Relaxed surfaces of La5InSe4 (I4/m)

Miller indices refer to the conventional cell with roughly a = 9.8 Å, c = 6.2 Å. A slab's termination, or an adsorbate's site, needn't be the most stable one. Unless it was free, the lattice is the bulk crystal's, which may come from another functional.

A (310) slab with H added as an adsorbate (HIn3La15Se12), relaxed in r2SCAN with the first 20 atoms held:
31
Lattice="6.2005 0 0 3.1002 15.555 0 0 0 21.9836" pbc="T T F"
In 3.1 3.109 6.484
Se 6.2 12.382 6.499
Se 6.2 6.298 6.617
Se 3.1 9.364 6.577
Se 3.1 15.528 6.563
La 6.2 3.125 6.706
La 3.1 12.45 6.685
La 3.1 6.306 6.826
La 6.2 15.455 6.803
La 6.2 9.353 6.861
Se 3.1 0.022 9.721
La 6.2 0.045 9.713
La 3.1 3.116 9.749
Se 6.2 3.125 9.703
La 6.2 6.217 9.735
In 3.1 12.444 9.742
La 6.2 12.444 9.742
Se 3.1 6.208 9.781
La 3.1 9.288 9.77
Se 6.2 9.311 9.762
La 6.183 15.534 12.613
La 6.116 3.084 12.685
La 6.215 9.473 12.681
Se 3.024 3.006 12.836
La 3.245 6.167 12.781
La 3.097 12.442 12.793
Se 6.194 0.004 12.888
Se 3.119 9.361 12.902
Se 6.191 12.517 12.991
In 6.356 6.316 13.091
H 5.146 4.984 13.776

A (310) slab with H added as an adsorbate (HIn3La15Se12), relaxed in r2SCAN with the first 20 atoms held:
31
Lattice="6.2005 0 0 3.1002 15.555 0 0 0 21.9836" pbc="T T F"
In 3.1 3.109 6.484
Se 6.2 12.382 6.499
Se 6.2 6.298 6.617
Se 3.1 9.364 6.577
Se 3.1 15.528 6.563
La 6.2 3.125 6.706
La 3.1 12.45 6.685
La 3.1 6.306 6.826
La 6.2 15.455 6.803
La 6.2 9.353 6.861
Se 3.1 0.022 9.721
La 6.2 0.045 9.713
La 3.1 3.116 9.749
Se 6.2 3.125 9.703
La 6.2 6.217 9.735
In 3.1 12.444 9.742
La 6.2 12.444 9.742
Se 3.1 6.208 9.781
La 3.1 9.288 9.77
Se 6.2 9.311 9.762
La 6.208 15.524 12.613
La 6.183 2.963 12.654
La 6.282 9.353 12.703
Se 3.081 3.028 12.848
La 2.95 6.252 12.787
La 3.117 12.429 12.796
Se 3.177 9.382 12.893
Se 3.112 15.492 12.92
Se 6.205 12.455 12.96
In 6.047 6.093 13.074
H 7.223 7.423 13.788
